Relaxed structures from a DFT study of Pd on Si's site in SiC (P63mc)

They can include metastable forms and reference structures, such as a clean host or a free molecule. Learned potentials proposed many of the starting structures, and made any amorphous part.

A periodic cell (C200PdSi199, charge -1, net moment 3 μB), relaxed in r2SCAN:
400
Lattice="15.3893 0 0 -7.6947 13.3275 0 0 0 20.1545" pbc="T T T"
Si -0.001 0 0
Si 6.155 0 -0.001
Si 9.233 0 -0.001
Si -1.539 2.666 0
Si 1.538 2.666 0
Si 7.694 2.667 -0.001
Si -3.079 5.332 0
Si -0.001 5.331 0
Si 3.078 5.332 0
Si 6.155 5.332 0.001
Si 9.233 5.332 0.001
Si -4.618 7.997 0.001
Si 4.617 7.997 0.001
Si 7.694 7.997 0.001
Si -6.156 10.662 0.001
Si -3.079 10.662 -0.001
Si -0.001 10.662 -0.001
Si 3.078 10.662 -0.001
Si 6.155 10.662 0.001
C -0.001 -0.001 1.887
C 6.155 0 1.886
C 9.233 0 1.886
C 1.54 2.665 1.885
C 4.62 2.667 1.882
C 7.694 2.666 1.887
C 10.768 2.667 1.882
C 13.848 2.665 1.885
C -3.079 5.332 1.887
C -0.001 5.333 1.885
C 3.078 5.332 1.887
C 6.155 5.332 1.889
C 9.233 5.332 1.889
C -4.618 7.997 1.889
C -1.543 7.999 1.882
C 1.541 7.999 1.882
C 4.617 7.997 1.889
C 7.694 7.997 1.889
C -6.156 10.662 1.889
C -3.079 10.662 1.887
C -0.001 10.663 1.886
C 3.078 10.662 1.887
C 6.155 10.662 1.889
C -4.617 13.324 1.882
C 4.616 13.324 1.882
Si -0.001 1.777 2.521
Si 3.084 1.774 2.511
Si 6.156 1.778 2.518
Si 9.233 1.778 2.518
Si 12.305 1.774 2.511
Si -1.54 4.443 2.521
Si 1.539 4.443 2.521
Si 4.615 4.442 2.521
Si 7.694 4.443 2.521
Si 10.773 4.442 2.521
Si -3.078 7.108 2.521
Si -0.001 7.116 2.511
Si 3.076 7.108 2.521
Si 6.155 7.108 2.521
Si 9.233 7.108 2.521
Si -4.617 9.774 2.521
Si -1.54 9.774 2.518
Si 1.539 9.774 2.518
Si 4.616 9.774 2.521
Si 7.694 9.774 2.521
Si -6.156 12.44 2.521
Si -3.078 12.439 2.518
Si -0.001 12.439 2.519
Si 3.077 12.439 2.518
Si 6.155 12.44 2.521
C -0.001 1.776 4.41
C 3.093 1.768 4.389
C 6.158 1.777 4.411
C 9.23 1.777 4.411
C 12.295 1.768 4.389
C -1.541 4.444 4.41
C 1.54 4.444 4.41
C 4.616 4.442 4.415
C 7.694 4.443 4.415
C 10.772 4.442 4.415
C -3.078 7.109 4.415
C -0.001 7.127 4.389
C 3.077 7.109 4.415
C 6.155 7.108 4.416
C 9.233 7.108 4.416
C -4.617 9.774 4.415
C -1.54 9.777 4.411
C 1.539 9.777 4.411
C 4.616 9.774 4.415
C 7.694 9.774 4.416
C -6.156 12.44 4.415
C -3.076 12.437 4.411
C -0.001 12.439 4.412
C 3.075 12.437 4.411
C 6.155 12.44 4.415
Si -0.001 0.005 5.043
Si 3.081 0.001 5.038
Si 6.156 0 5.037
Si 9.233 0 5.037
Si 12.308 0.001 5.038
Si 1.549 2.66 5.03
Si 4.618 2.663 5.038
Si 7.694 2.665 5.038
Si 10.771 2.663 5.038
Si 13.839 2.66 5.03
Si -3.074 5.329 5.043
Si -0.001 5.344 5.03
Si 3.073 5.329 5.043
Si 6.154 5.33 5.04
Si 9.234 5.33 5.04
Si -4.616 7.996 5.04
Si -1.537 8 5.038
Si 1.536 8 5.038
Si 4.614 7.996 5.04
Si 7.694 7.997 5.04
Si -6.156 10.664 5.04
Si -3.077 10.663 5.038
Si -0.001 10.663 5.037
Si 3.076 10.663 5.038
Si 6.155 10.664 5.04
C 6.158 -0.001 6.926
C 9.23 -0.001 6.926
C 1.707 2.569 6.858
C 13.681 2.569 6.858
C 4.644 2.665 6.927
C 7.694 2.666 6.927
C 10.744 2.665 6.927
C 3.081 5.333 6.929
C 6.157 5.333 6.929
C 9.231 5.333 6.929
C 12.308 5.333 6.929
C -0.001 5.526 6.858
C -1.553 8.021 6.927
C 1.552 8.021 6.927
C 4.619 7.998 6.929
C 7.694 7.997 6.928
C 10.77 7.998 6.929
C -3.078 10.663 6.927
C -0.001 10.665 6.926
C 3.077 10.663 6.927
C 6.155 10.66 6.929
C 9.233 10.66 6.929
C -4.603 13.304 6.927
C 4.602 13.304 6.927
C 7.694 13.324 6.929
Si 1.549 0.881 7.557
Si 4.618 0.888 7.555
Si 7.694 0.889 7.556
Si 10.771 0.888 7.555
Si 13.839 0.881 7.557
Si 3.089 3.549 7.557
Si 12.299 3.549 7.557
Pd -0.001 3.554 7.551
Si 6.162 3.554 7.558
Si 9.226 3.554 7.558
Si -1.541 6.233 7.557
Si 1.54 6.233 7.557
Si 4.614 6.219 7.558
Si 7.694 6.221 7.558
Si 10.774 6.219 7.558
Si -3.082 8.892 7.558
Si -0.001 8.887 7.555
Si 3.08 8.892 7.558
Si 6.156 8.885 7.558
Si 9.232 8.885 7.558
Si -4.613 11.545 7.558
Si 4.612 11.545 7.558
Si -1.539 11.551 7.556
Si 1.538 11.551 7.556
Si 7.694 11.553 7.558
C 1.542 0.887 9.457
C 4.617 0.888 9.454
C 7.694 0.889 9.454
C 10.771 0.888 9.454
C 13.846 0.887 9.457
C 3.081 3.552 9.457
C 6.157 3.555 9.456
C 9.231 3.555 9.456
C 12.308 3.552 9.457
C -1.539 6.224 9.457
C 1.538 6.224 9.457
C 4.616 6.22 9.455
C 7.694 6.22 9.455
C 10.772 6.22 9.455
C -3.08 8.887 9.456
C -0.001 8.887 9.454
C 3.079 8.887 9.456
C 6.156 8.885 9.455
C 9.233 8.885 9.455
C -4.617 11.549 9.456
C 4.616 11.549 9.456
C -1.539 11.551 9.454
C 1.538 11.551 9.454
C 7.694 11.551 9.455
C -0.001 3.554 9.65
Si -0.001 0.006 10.074
Si 3.076 0.002 10.076
Si 6.154 0.001 10.075
Si 9.234 0.001 10.075
Si 12.312 0.002 10.076
Si 1.541 2.665 10.094
Si 4.615 2.666 10.076
Si 7.694 2.666 10.077
Si 10.774 2.666 10.076
Si 13.848 2.665 10.094
Si -3.073 5.329 10.074
Si -0.001 5.334 10.094
Si 3.072 5.329 10.074
Si 6.154 5.331 10.076
Si 9.234 5.331 10.076
Si -4.617 7.996 10.076
Si -1.539 7.995 10.076
Si 1.538 7.995 10.076
Si 4.616 7.996 10.076
Si 7.694 7.997 10.076
Si -6.157 10.663 10.076
Si -3.079 10.662 10.077
Si -0.001 10.662 10.075
Si 3.078 10.662 10.076
Si 6.156 10.663 10.076
C -0.001 0.001 11.968
C 3.08 -0.001 11.97
C 6.156 0 11.967
C 9.232 0 11.967
C 12.308 -0.001 11.97
C 1.552 2.658 11.993
C 4.619 2.664 11.97
C 7.694 2.665 11.968
C 10.769 2.664 11.97
C 13.836 2.658 11.993
C -3.078 5.331 11.968
C -0.001 5.347 11.993
C 3.077 5.331 11.968
C 6.155 5.331 11.967
C 9.233 5.331 11.967
C -4.617 7.997 11.967
C -1.539 8 11.97
C 1.538 8 11.97
C 4.616 7.997 11.967
C 7.694 7.997 11.967
C -6.156 10.663 11.967
C -3.078 10.663 11.968
C -0.001 10.663 11.967
C 3.077 10.663 11.968
C 6.155 10.663 11.967
Si -0.001 1.779 12.601
Si 3.083 1.774 12.607
Si 6.156 1.777 12.596
Si 9.233 1.777 12.596
Si 12.306 1.774 12.607
Si -1.538 4.442 12.601
Si 1.537 4.442 12.601
Si 4.615 4.442 12.596
Si 7.694 4.443 12.596
Si 10.773 4.442 12.596
Si -3.077 7.108 12.596
Si -0.001 7.114 12.607
Si 3.076 7.108 12.596
Si 6.155 7.108 12.596
Si 9.233 7.108 12.596
Si -4.617 9.774 12.596
Si -1.54 9.774 12.596
Si 1.539 9.774 12.596
Si 4.616 9.774 12.596
Si 7.694 9.774 12.596
Si -6.156 12.441 12.596
Si -3.078 12.439 12.596
Si -0.001 12.439 12.595
Si 3.077 12.439 12.596
Si 6.155 12.441 12.596
C -0.001 1.776 14.499
C 3.082 1.774 14.502
C 6.156 1.777 14.494
C 9.232 1.777 14.494
C 12.306 1.774 14.502
C -1.54 4.443 14.499
C 1.539 4.443 14.499
C 4.616 4.442 14.494
C 7.694 4.443 14.493
C 10.772 4.442 14.494
C -3.078 7.109 14.494
C -0.001 7.114 14.502
C 3.077 7.109 14.494
C 6.155 7.108 14.493
C 9.233 7.108 14.493
C -4.617 9.774 14.493
C -1.54 9.775 14.494
C 1.538 9.775 14.494
C 4.616 9.774 14.493
C 7.694 9.774 14.493
C -6.156 12.44 14.494
C -3.078 12.439 14.494
C -0.001 12.439 14.493
C 3.076 12.439 14.494
C 6.155 12.44 14.494
Si -0.001 0.001 15.117
Si 3.079 -0.001 15.118
Si 6.155 0 15.115
Si 9.233 0 15.115
Si 12.31 -0.001 15.118
Si 1.54 2.665 15.117
Si 4.618 2.665 15.118
Si 7.694 2.666 15.115
Si 10.77 2.665 15.118
Si 13.849 2.665 15.117
Si -3.078 5.331 15.117
Si -0.001 5.333 15.117
Si 3.077 5.331 15.117
Si 6.155 5.331 15.115
Si 9.233 5.331 15.115
Si -4.617 7.997 15.115
Si -1.54 7.999 15.118
Si 1.539 7.999 15.118
Si 4.616 7.997 15.115
Si 7.694 7.997 15.115
Si -6.156 10.663 15.115
Si -3.078 10.663 15.115
Si -0.001 10.663 15.115
Si 3.077 10.663 15.115
Si 6.155 10.663 15.115
C -0.001 -0.001 17.006
C 3.077 -0.001 17.007
C 6.155 0 17.005
C 9.233 0 17.005
C 12.311 -0.001 17.007
C -1.54 2.666 17.007
C 1.539 2.666 17.007
C 4.618 2.667 17.007
C 7.694 2.666 17.004
C 10.771 2.667 17.007
C -3.079 5.332 17.006
C -0.001 5.332 17.007
C 3.078 5.332 17.006
C 6.156 5.332 17.005
C 9.233 5.332 17.005
C -4.618 7.997 17.004
C -1.541 7.998 17.007
C 1.54 7.998 17.007
C 4.617 7.997 17.005
C 7.694 7.997 17.005
C -6.157 10.662 17.005
C -3.079 10.662 17.004
C -0.001 10.663 17.005
C 3.078 10.662 17.004
C 6.155 10.662 17.005
Si 1.538 0.889 17.636
Si 4.616 0.889 17.635
Si 7.694 0.889 17.635
Si 10.772 0.889 17.635
Si 13.85 0.889 17.636
Si -0.001 3.554 17.636
Si 3.077 3.555 17.636
Si 6.156 3.555 17.635
Si 9.232 3.555 17.635
Si 12.311 3.555 17.636
Si -1.54 6.22 17.636
Si 1.539 6.22 17.636
Si 4.617 6.22 17.636
Si 7.694 6.22 17.636
Si 10.772 6.22 17.636
Si -3.08 8.886 17.635
Si -0.001 8.886 17.635
Si 3.078 8.886 17.635
Si 6.155 8.885 17.636
Si 9.233 8.885 17.636
Si -4.618 11.55 17.635
Si 4.617 11.55 17.635
Si -1.54 11.551 17.635
Si 1.539 11.551 17.635
Si 7.694 11.551 17.636
C 1.538 0.888 19.53
C 4.616 0.889 19.529
C 7.694 0.889 19.53
C 10.772 0.889 19.529
C 13.85 0.888 19.53
C -0.001 3.554 19.53
C 3.078 3.555 19.53
C 6.156 3.556 19.529
C 9.232 3.556 19.529
C 12.31 3.555 19.53
C -1.54 6.22 19.53
C 1.539 6.22 19.53
C 4.617 6.22 19.531
C 7.694 6.22 19.531
C 10.771 6.22 19.531
C -3.08 8.886 19.529
C -0.001 8.886 19.529
C 3.079 8.886 19.529
C 6.156 8.885 19.531
C 9.233 8.885 19.531
C -4.618 11.549 19.529
C 4.617 11.549 19.529
C -1.54 11.551 19.53
C 1.539 11.551 19.53
C 7.694 11.55 19.531
Si 4.618 2.667 20.152
Si 10.771 2.667 20.152
Si -1.541 7.998 20.152
Si 1.54 7.998 20.152
Si -4.618 13.326 20.152
Si 4.617 13.326 20.152
